Relaxed structures from a DFT study of HfCp2Me2 adsorbed on dried amorphous SiO2, with strained, exposed Si and 1.4 free OH per nm²

They can include metastable forms and reference structures, such as a clean host or a free molecule. Learned potentials proposed many of the starting structures, and made any amorphous part.

A slab (C12H24HfO58Si29), relaxed in r2SCAN+rVV10 with the first 34 atoms held:
124
Lattice="12.0481 0 0 -0.1842 12.0409 0 0 0 31" pbc="T T F"
H 6.495 8.504 5
H 1.397 2.37 5.221
H 5.891 4.253 5.189
H 11.44 11.547 5.236
O 0.269 11.591 5.618
O 0.771 2.226 5.933
O 8.161 3.645 6.092
H 10.633 4.226 6.212
Si 6.606 3.958 6.436
Si 6.571 8.685 6.449
Si 0.771 0.764 6.654
O 7.192 10.182 6.744
H 2.94 4.14 6.884
Si 9.444 3.98 7.027
O 5.941 2.668 7.147
O 7.549 7.546 7.092
O 5.076 8.57 7.086
O 2.237 0.405 7.21
O 6.488 5.182 7.481
O 9.145 0.083 7.704
O 11.695 0.874 7.784
O 9.067 5.368 7.81
O 3.884 10.753 7.875
O 9.703 2.679 7.951
Si 7.654 6.183 7.968
Si 7.948 10.878 8
Si 3.326 0.06 8.346
Si 10.2 1.178 8.301
Si 4.285 9.267 8.312
O 8.806 9.659 8.647
O 2.967 8.441 8.835
O 6.863 11.426 9.101
O 5.329 9.28 9.562
O 2.308 11.819 9.685
Si 2.992 4.275 8.365
O 3.065 5.871 8.538
Si 5.359 2.495 8.631
O 4.487 1.139 8.657
O 4.355 3.689 9.017
O 1.763 3.611 9.217
O 6.679 2.616 9.55
O 7.373 6.428 9.542
Si 2.868 7.038 9.606
O 10.404 1.042 9.883
Si 9.172 9.518 10.241
O 1.419 6.797 10.3
O 10.664 10.048 10.527
O 9.197 3.191 10.719
O 4.105 7.12 10.666
Si 7.119 11.612 10.691
Si 7.71 2.54 10.771
Si 1.363 3.276 10.767
O 9.025 7.997 10.777
O 11.816 3.073 10.882
O 8.061 0.969 10.973
Si 10.47 2.184 11.033
Si 7.734 7.04 10.99
Si 5.046 8.427 10.951
O 8.078 10.381 11.077
Si 2.04 0.272 11.164
O 2.113 1.909 11.255
O 6.455 7.899 11.528
O 0.335 11.861 11.456
O 1.757 4.591 11.686
O 5.842 11.778 11.683
Si 1.204 6.131 11.764
Si 11.35 10.671 11.867
O 4.286 9.355 12.028
O 6.968 3.134 12.054
O 8.048 5.911 12.102
O 11.723 6.104 12.33
O 2.83 11.624 12.273
O 0.279 9.479 12.438
O 10.406 1.455 12.452
O 1.947 7.23 12.737
O 10.183 11.112 12.891
Si 3.615 10.424 13.037
Si 6.294 0.037 13.302
Si 1.203 8.549 13.372
Si 9.437 0.486 13.461
O 7.702 11.694 13.526
Si 7.348 2.757 13.589
Si 8.195 5.746 13.716
O 6.151 1.595 13.863
Si 11.363 6.354 13.91
O 2.452 9.538 13.88
O 4.853 11.139 13.9
O 8.685 1.978 13.958
O 9.758 6.118 14.1
O 7.601 4.283 14.203
H 6.432 6.968 14.316
O 0.042 7.798 14.341
O 7.369 6.897 14.512
H 9.05 9.284 14.692
H 11.741 4.395 14.866
O 0.062 5.281 14.886
H 10.364 11.232 15.08
C 10.185 0.229 15.219
H 10.994 0.934 15.399
H 0.913 11.262 15.559
C 8.916 9.278 15.765
H 9.334 0.37 15.901
H 7.285 10.763 16.036
H 10.419 7.803 16.465
C 7.978 10.065 16.481
H 0.545 8.833 16.598
C 0.632 11.052 16.581
C 9.636 8.506 16.698
C 0.437 9.766 17.129
Hf 10.248 10.844 17.197
H 0.619 1.039 17.486
C 0.385 12.007 17.596
C 8.108 9.768 17.854
C 9.149 8.818 17.996
H 8.496 0.561 18.29
C 0.078 9.927 18.494
C 9.511 0.292 18.597
H 10.108 1.21 18.624
H 7.53 10.201 18.654
C 0.059 11.312 18.782
H 9.478 8.372 18.922
H -0.108 9.129 19.195
H 9.255 11.974 19.628
H -0.181 11.761 19.732

A slab (C12H24HfO58Si29), relaxed in r2SCAN+rVV10 with the first 34 atoms held:
124
Lattice="12.0481 0 0 -0.1842 12.0409 0 0 0 31" pbc="T T F"
H 6.495 8.504 5
H 1.397 2.37 5.221
H 5.891 4.253 5.189
H 11.44 11.547 5.236
O 0.269 11.591 5.618
O 0.771 2.226 5.933
O 8.161 3.645 6.092
H 10.633 4.226 6.212
Si 6.606 3.958 6.436
Si 6.571 8.685 6.449
Si 0.771 0.764 6.654
O 7.192 10.182 6.744
H 2.94 4.14 6.884
Si 9.444 3.98 7.027
O 5.941 2.668 7.147
O 7.549 7.546 7.092
O 5.076 8.57 7.086
O 2.237 0.405 7.21
O 6.488 5.182 7.481
O 9.145 0.083 7.704
O 11.695 0.874 7.784
O 9.067 5.368 7.81
O 3.884 10.753 7.875
O 9.703 2.679 7.951
Si 7.654 6.183 7.968
Si 7.948 10.878 8
Si 3.326 0.06 8.346
Si 10.2 1.178 8.301
Si 4.285 9.267 8.312
O 8.806 9.659 8.647
O 2.967 8.441 8.835
O 6.863 11.426 9.101
O 5.329 9.28 9.562
O 2.308 11.819 9.685
Si 2.991 4.277 8.367
O 3.053 5.872 8.543
Si 5.36 2.497 8.632
O 4.485 1.141 8.659
O 4.357 3.693 9.015
O 1.767 3.609 9.226
O 7.368 6.43 9.538
O 6.679 2.616 9.552
Si 2.868 7.04 9.614
O 10.406 1.045 9.884
Si 9.178 9.521 10.239
O 1.426 6.799 10.324
O 10.669 10.053 10.53
O 9.198 3.191 10.726
O 4.117 7.117 10.66
Si 7.121 11.613 10.692
Si 7.709 2.543 10.777
Si 1.367 3.279 10.777
O 9.035 7.997 10.765
O 11.82 3.073 10.892
O 8.062 0.972 10.974
Si 10.472 2.185 11.037
Si 7.741 7.043 10.979
Si 5.055 8.423 10.951
O 8.085 10.384 11.076
Si 2.047 0.272 11.161
O 2.115 1.908 11.265
O 6.476 7.918 11.525
O 0.345 11.859 11.477
O 1.761 4.591 11.7
O 5.85 11.772 11.693
Si 1.211 6.133 11.791
Si 11.349 10.668 11.877
O 4.297 9.343 12.035
O 6.964 3.142 12.057
O 8.05 5.92 12.094
O 2.855 11.612 12.247
O 11.739 6.099 12.377
O 0.287 9.484 12.446
O 10.421 1.453 12.456
O 1.959 7.239 12.754
O 10.187 11.11 12.905
Si 3.63 10.42 13.032
Si 6.307 0.038 13.313
Si 1.207 8.553 13.387
Si 9.443 0.479 13.467
O 7.713 11.695 13.531
Si 7.346 2.764 13.592
Si 8.155 5.757 13.712
H 1.311 0.028 13.898
O 6.152 1.596 13.867
O 8.683 1.979 13.943
Si 11.331 6.385 13.943
O 2.457 9.556 13.888
O 4.857 11.139 13.905
O 9.719 6.169 14.086
H 7.076 7.669 14.091
H 0.176 2.424 14.174
O 7.621 4.282 14.214
O 0.051 7.812 14.355
O 7.183 6.8 14.486
C 1.499 0.721 14.703
C 0.892 1.994 14.863
O -0.056 5.285 14.958
H 10.952 11.741 14.981
H 11.411 4.536 15.112
C 10.264 0.34 15.211
H 10.471 1.39 15.461
C 2.395 0.523 15.772
H 2.844 11.703 15.916
H 9.39 11.906 15.905
C 1.396 2.571 16.046
H 1.146 3.544 16.436
H 10.801 9.608 16.413
H 1.407 9.785 16.545
C 2.306 1.651 16.625
Hf 0.121 0.522 16.732
C 11.354 10.157 17.162
C 0.711 10.256 17.224
H 10.951 3.001 17.394
H 2.87 1.809 17.532
C 11.258 2.135 17.989
C 10.812 10.919 18.223
C 1.042 11.071 18.34
H 9.762 11.062 18.431
H 10.372 1.767 18.517
H 2.04 11.324 18.665
H 11.946 2.518 18.75
C -0.164 11.471 18.961
H 11.979 0.066 19.827

A slab (C12H24HfO58Si29), relaxed in r2SCAN+rVV10 with the first 34 atoms held:
124
Lattice="12.0481 0 0 -0.1842 12.0409 0 0 0 31" pbc="T T F"
H 6.495 8.504 5
H 1.397 2.37 5.221
H 5.891 4.253 5.189
H 11.44 11.547 5.236
O 0.269 11.591 5.618
O 0.771 2.226 5.933
O 8.161 3.645 6.092
H 10.633 4.226 6.212
Si 6.606 3.958 6.436
Si 6.571 8.685 6.449
Si 0.771 0.764 6.654
O 7.192 10.182 6.744
H 2.94 4.14 6.884
Si 9.444 3.98 7.027
O 5.941 2.668 7.147
O 7.549 7.546 7.092
O 5.076 8.57 7.086
O 2.237 0.405 7.21
O 6.488 5.182 7.481
O 9.145 0.083 7.704
O 11.695 0.874 7.784
O 9.067 5.368 7.81
O 3.884 10.753 7.875
O 9.703 2.679 7.951
Si 7.654 6.183 7.968
Si 7.948 10.878 8
Si 3.326 0.06 8.346
Si 10.2 1.178 8.301
Si 4.285 9.267 8.312
O 8.806 9.659 8.647
O 2.967 8.441 8.835
O 6.863 11.426 9.101
O 5.329 9.28 9.562
O 2.308 11.819 9.685
Si 2.977 4.298 8.354
O 3.071 5.89 8.522
Si 5.34 2.508 8.635
O 4.486 1.142 8.653
O 4.329 3.696 9.006
O 1.739 3.657 9.208
O 7.401 6.4 9.554
Si 2.861 7.043 9.605
O 6.586 2.661 9.657
O 10.473 1.081 9.868
O 1.398 6.794 10.27
Si 9.114 9.526 10.278
O 9.174 3.25 10.544
O 4.089 7.125 10.672
O 10.529 10.172 10.727
Si 7.079 11.626 10.679
O 8.123 0.942 10.83
Si 7.739 2.518 10.756
Si 1.372 3.326 10.765
O 9.019 7.995 10.787
Si 10.458 2.298 10.923
O 11.815 3.159 10.893
Si 7.741 7.008 11.017
Si 5.051 8.42 10.956
O 7.96 10.341 11.084
Si 2.038 0.298 11.163
O 2.11 1.942 11.218
O 6.454 7.867 11.513
O 0.319 11.927 11.494
O 5.809 11.933 11.65
O 1.778 4.634 11.688
Si 1.194 6.178 11.758
O 4.321 9.389 12.013
Si 11.351 10.765 12.004
O 8.059 5.89 12.149
O 7.234 2.948 12.206
O 2.842 11.632 12.238
O 10.207 1.593 12.335
O 11.738 6.119 12.366
O 0.246 9.561 12.536
O 1.94 7.315 12.677
Si 3.621 10.439 13.024
Si 9.36 0.511 13.244
O 10.284 11.327 13.15
Si 6.286 0.068 13.282
O 7.72 11.716 13.31
Si 1.212 8.594 13.413
H 3.632 1.913 13.739
Si 7.573 2.628 13.764
Si 8.247 5.701 13.771
H 1.308 3.24 13.889
O 2.482 9.564 13.87
O 4.872 11.171 13.863
O 6.284 1.563 14.008
Si 11.383 6.391 13.956
H 4.965 3.985 14.069
H 2.661 5.328 14.133
O 9.777 6.189 14.106
O 8.852 1.727 14.274
O 7.884 4.152 14.28
O 0.095 7.809 14.362
C 2.889 1.8 14.513
C 1.656 2.496 14.587
O 7.276 6.686 14.596
C 4.585 4.534 14.917
C 3.359 5.246 14.946
O 0.059 5.3 14.919
H 6.453 6.316 14.939
H 11.619 4.503 15.135
C 2.97 0.934 15.627
C 0.983 2.059 15.751
H 3.8 0.29 15.87
H 0.026 2.404 16.114
C 5.193 4.665 16.191
C 3.213 5.816 16.229
C 1.797 1.102 16.394
Hf 3.07 3.305 16.479
H 6.121 4.216 16.507
H 2.366 6.392 16.569
C 4.34 5.452 16.998
H 1.577 0.612 17.33
H 5.346 1.814 17.378
H 0.77 4.562 17.622
C 4.481 2.268 17.873
C 1.597 3.969 18.026
H 4.505 5.697 18.036
H 3.966 1.463 18.408
H 1.157 3.112 18.547
H 4.873 2.968 18.62
H 2.094 4.595 18.775

A slab (C12H24HfO58Si29), relaxed in r2SCAN+rVV10 with the first 34 atoms held:
124
Lattice="12.0481 0 0 -0.1842 12.0409 0 0 0 31" pbc="T T F"
H 6.495 8.504 5
H 1.397 2.37 5.221
H 5.891 4.253 5.189
H 11.44 11.547 5.236
O 0.269 11.591 5.618
O 0.771 2.226 5.933
O 8.161 3.645 6.092
H 10.633 4.226 6.212
Si 6.606 3.958 6.436
Si 6.571 8.685 6.449
Si 0.771 0.764 6.654
O 7.192 10.182 6.744
H 2.94 4.14 6.884
Si 9.444 3.98 7.027
O 5.941 2.668 7.147
O 7.549 7.546 7.092
O 5.076 8.57 7.086
O 2.237 0.405 7.21
O 6.488 5.182 7.481
O 9.145 0.083 7.704
O 11.695 0.874 7.784
O 9.067 5.368 7.81
O 3.884 10.753 7.875
O 9.703 2.679 7.951
Si 7.654 6.183 7.968
Si 7.948 10.878 8
Si 3.326 0.06 8.346
Si 10.2 1.178 8.301
Si 4.285 9.267 8.312
O 8.806 9.659 8.647
O 2.967 8.441 8.835
O 6.863 11.426 9.101
O 5.329 9.28 9.562
O 2.308 11.819 9.685
Si 3.091 4.319 8.328
O 3.165 5.909 8.5
Si 5.369 2.488 8.625
O 4.472 1.152 8.665
O 4.43 3.727 9.015
O 1.869 3.632 9.13
O 6.696 2.575 9.519
O 7.32 6.42 9.531
Si 2.867 7.035 9.589
O 10.433 1.149 9.896
O 1.386 6.754 10.191
Si 9.103 9.456 10.25
O 11.786 3.381 10.441
Si 1.345 3.361 10.634
O 10.56 10.038 10.576
Si 7.708 2.452 10.738
O 9.123 3.253 10.691
O 4.061 7.136 10.692
Si 7.115 11.568 10.735
Si 10.541 2.456 10.849
O 8.966 7.936 10.784
O 8.122 0.901 10.879
Si 7.663 6.981 11.001
Si 4.999 8.447 10.975
Si 1.941 0.308 11.099
O 8.028 10.303 11.117
O 1.938 1.944 11.188
O 0.241 11.867 11.263
O 1.731 4.609 11.628
O 6.403 7.872 11.557
Si 1.119 6.131 11.669
Si 11.318 10.722 11.823
O 5.976 11.685 11.899
O 4.202 9.403 12.011
O 6.915 2.884 12.055
O 7.965 5.796 12.062
O 11.628 6.062 12.198
O 2.614 11.599 12.236
O 10.845 2.03 12.375
O 0.117 9.524 12.497
O 1.813 7.262 12.625
O 10.293 11.478 12.85
Si 3.373 10.391 13.013
Si 10.245 0.957 13.437
Si 1.034 8.503 13.359
Si 7.428 2.407 13.515
O 8.687 1.383 13.605
Si 8.19 5.427 13.644
Si 5.889 11.85 13.561
Si 11.297 6.234 13.808
O 2.276 9.477 13.851
O 4.427 11.205 13.941
O 6.199 1.42 13.991
O 9.706 5.943 14.001
O 7.961 3.853 14.102
H 6.677 7 14.136
O -0.097 7.689 14.261
H 8.567 8.469 14.255
O 6.989 11.032 14.386
H 11.929 4.221 14.532
O 7.07 6.209 14.513
O 0.089 5.147 14.676
H 10.143 10.486 14.904
H 0.12 0.935 14.978
C 11.101 1.154 15.055
C 8.808 8.761 15.265
H 10.981 2.178 15.418
H 5.64 8.347 15.431
C 9.632 9.854 15.61
H 10.674 0.496 15.814
H 4.618 9.607 16.114
H 5.114 0.548 16.321
H 7.589 1.599 16.282
C 5.543 9.045 16.271
Hf 7.291 10.458 16.28
H 7.683 7.32 16.526
C 8.335 8.173 16.459
C 5.925 0.292 16.984
C 7.227 0.841 16.958
C 9.668 9.947 17.018
H 5.411 8.435 17.169
C 8.859 8.913 17.543
H 10.229 10.667 17.593
C 7.989 0.22 17.97
C 5.698 11.374 18.021
H 9.015 0.443 18.214
H 4.845 10.774 18.292
H 8.677 8.715 18.588
C 6.971 11.324 18.629
H 7.256 10.689 19.454

A slab (C12H24HfO58Si29), relaxed in r2SCAN+rVV10 with the first 34 atoms held:
124
Lattice="12.0481 0 0 -0.1842 12.0409 0 0 0 31" pbc="T T F"
H 6.495 8.504 5
H 1.397 2.37 5.221
H 5.891 4.253 5.189
H 11.44 11.547 5.236
O 0.269 11.591 5.618
O 0.771 2.226 5.933
O 8.161 3.645 6.092
H 10.633 4.226 6.212
Si 6.606 3.958 6.436
Si 6.571 8.685 6.449
Si 0.771 0.764 6.654
O 7.192 10.182 6.744
H 2.94 4.14 6.884
Si 9.444 3.98 7.027
O 5.941 2.668 7.147
O 7.549 7.546 7.092
O 5.076 8.57 7.086
O 2.237 0.405 7.21
O 6.488 5.182 7.481
O 9.145 0.083 7.704
O 11.695 0.874 7.784
O 9.067 5.368 7.81
O 3.884 10.753 7.875
O 9.703 2.679 7.951
Si 7.654 6.183 7.968
Si 7.948 10.878 8
Si 3.326 0.06 8.346
Si 10.2 1.178 8.301
Si 4.285 9.267 8.312
O 8.806 9.659 8.647
O 2.967 8.441 8.835
O 6.863 11.426 9.101
O 5.329 9.28 9.562
O 2.308 11.819 9.685
Si 2.919 4.254 8.385
Si 5.34 2.509 8.621
O 3.03 5.849 8.557
O 4.502 1.127 8.661
O 4.282 3.65 9.026
O 1.666 3.602 9.248
O 6.698 2.706 9.467
O 7.421 6.449 9.547
Si 2.896 7.037 9.618
O 10.326 1.051 9.906
Si 9.269 9.556 10.207
O 1.477 6.802 10.358
O 10.803 10.013 10.414
O 4.165 7.113 10.643
Si 7.168 11.649 10.666
Si 7.592 2.645 10.794
Si 1.295 3.24 10.814
O 9.073 8.061 10.779
O 9.123 3.214 10.868
O 7.911 1.077 10.975
Si 7.801 7.076 10.986
Si 5.09 8.426 10.953
O 8.287 10.548 11.037
Si 10.336 2.119 11.133
O 11.76 2.927 11.075
Si 2.1 0.278 11.177
O 2.135 1.911 11.264
O 6.522 7.938 11.515
O 0.387 11.868 11.48
O 1.735 4.549 11.707
O 5.917 11.646 11.691
Si 1.274 6.118 11.815
Si 11.566 10.525 11.755
O 6.638 3.303 11.902
O 4.339 9.35 12.034
O 8.178 5.968 12.092
O 0.589 9.385 12.175
O 2.925 11.652 12.265
O 11.795 6.144 12.357
O 10.059 1.327 12.539
O 2.077 7.165 12.802
O 10.422 10.829 12.869
Si 3.71 10.447 13.04
Si 1.357 8.545 13.334
Si 6.254 12.023 13.271
Si 9.45 12.032 13.433
Si 6.615 3.189 13.521
O 7.838 11.606 13.465
Si 8.389 5.628 13.675
O 6.459 1.547 13.766
H 4.236 3.503 13.904
O 8.001 4.043 13.948
Si 11.488 6.454 13.943
O 2.551 9.57 13.877
O 4.958 11.163 13.901
H 0.426 1.852 14.006
H 5.108 5.045 14.025
O 9.893 6.127 14.109
O 0.089 7.964 14.237
C 5.146 3.983 14.271
O 7.322 6.447 14.588
H 7.384 7.404 14.602
H 10.192 3.082 14.706
O 0.306 5.54 14.945
O 10.007 0.228 14.959
C 0.196 2.247 14.986
H -0.005 4.643 15.135
C 11.044 2.915 15.348
H 5.165 3.899 15.359
H 11.243 9.785 15.619
C 1.011 2.163 16.135
H 1.99 1.712 16.185
H 1.445 11.114 16.203
C 11.435 10.331 16.53
Hf 11.016 0.737 16.561
C 11.125 3.239 16.724
C 0.564 11.058 16.826
H 8.606 1.998 17.246
C 0.318 2.768 17.212
H 10.371 3.752 17.296
C 10.537 10.501 17.601
H 9.534 10.107 17.654
C 9.229 1.29 17.804
H 8.62 0.403 18.004
C 0.402 11.646 18.109
H 0.677 2.865 18.225
H 1.315 0.212 18.625
C 11.166 11.309 18.582
H 9.452 1.752 18.771
H 10.728 11.622 19.517

A slab (C12H24HfO58Si29), relaxed in r2SCAN+rVV10 with the first 34 atoms held:
124
Lattice="12.0481 0 0 -0.1842 12.0409 0 0 0 31" pbc="T T F"
H 6.495 8.504 5
H 1.397 2.37 5.221
H 5.891 4.253 5.189
H 11.44 11.547 5.236
O 0.269 11.591 5.618
O 0.771 2.226 5.933
O 8.161 3.645 6.092
H 10.633 4.226 6.212
Si 6.606 3.958 6.436
Si 6.571 8.685 6.449
Si 0.771 0.764 6.654
O 7.192 10.182 6.744
H 2.94 4.14 6.884
Si 9.444 3.98 7.027
O 5.941 2.668 7.147
O 7.549 7.546 7.092
O 5.076 8.57 7.086
O 2.237 0.405 7.21
O 6.488 5.182 7.481
O 9.145 0.083 7.704
O 11.695 0.874 7.784
O 9.067 5.368 7.81
O 3.884 10.753 7.875
O 9.703 2.679 7.951
Si 7.654 6.183 7.968
Si 7.948 10.878 8
Si 3.326 0.06 8.346
Si 10.2 1.178 8.301
Si 4.285 9.267 8.312
O 8.806 9.659 8.647
O 2.967 8.441 8.835
O 6.863 11.426 9.101
O 5.329 9.28 9.562
O 2.308 11.819 9.685
Si 2.919 4.255 8.386
Si 5.338 2.509 8.62
O 3.026 5.85 8.564
O 4.501 1.127 8.66
O 4.283 3.652 9.025
O 1.667 3.599 9.247
O 6.697 2.705 9.465
O 7.42 6.445 9.547
Si 2.891 7.039 9.623
O 10.329 1.054 9.906
Si 9.264 9.558 10.211
O 1.471 6.804 10.364
O 10.795 10.017 10.433
O 4.16 7.117 10.648
Si 7.164 11.653 10.666
Si 7.596 2.646 10.788
Si 1.297 3.24 10.814
O 9.072 8.061 10.777
O 9.124 3.221 10.856
O 7.919 1.079 10.969
Si 7.804 7.073 10.984
Si 5.093 8.425 10.953
O 8.272 10.543 11.04
Si 10.335 2.127 11.128
O 11.761 2.931 11.075
Si 2.098 0.274 11.18
O 2.134 1.909 11.267
O 6.523 7.929 11.516
O 0.383 11.871 11.482
O 1.734 4.55 11.708
O 5.907 11.672 11.684
Si 1.267 6.119 11.821
Si 11.558 10.533 11.775
O 6.645 3.307 11.897
O 4.362 9.363 12.03
O 8.185 5.966 12.09
O 0.576 9.393 12.204
O 2.92 11.643 12.266
O 11.79 6.133 12.371
O 10.05 1.349 12.54
O 2.065 7.163 12.808
O 10.406 10.853 12.877
Si 3.711 10.441 13.042
Si 6.242 12.037 13.266
Si 9.62 0.014 13.432
Si 1.354 8.547 13.354
Si 6.607 3.2 13.515
O 7.825 11.622 13.459
Si 8.385 5.633 13.674
O 6.447 1.561 13.771
H 0.422 2.083 13.874
H 4.224 3.521 13.865
O 2.583 9.535 13.868
O 4.957 11.17 13.9
O 7.992 4.049 13.957
H 5.097 5.062 13.986
Si 11.485 6.453 13.956
O 9.888 6.122 14.119
C 5.129 4.002 14.241
O 0.088 7.957 14.258
H 7.313 7.415 14.505
O 7.312 6.459 14.575
H 0.932 11.731 14.59
H 10.141 3.057 14.769
C 0.212 2.381 14.891
O 9.969 0.267 14.965
O 0.295 5.542 14.972
H 0.04 4.618 15.088
H 5.132 3.927 15.33
C 11.031 2.9 15.36
H 0.163 10.365 15.413
C 0.608 11.355 15.567
H 2.104 1.897 15.958
C 1.093 2.27 15.995
H 1.51 11.211 16.169
Hf 11.247 0.638 16.404
C 11.143 3.089 16.759
H 9.247 10.19 16.979
C 0.409 2.712 17.146
H 10.376 3.487 17.405
C 9.792 10.879 17.605
H 11.782 9.908 17.798
H 8.509 0.486 17.917
C 11.132 10.738 18.023
C 9.494 0.078 18.089
H 0.811 2.754 18.146
C 10.536 0.694 18.822
C 11.481 11.888 18.771
H 0.581 0.043 19.218
H 10.481 1.65 19.319
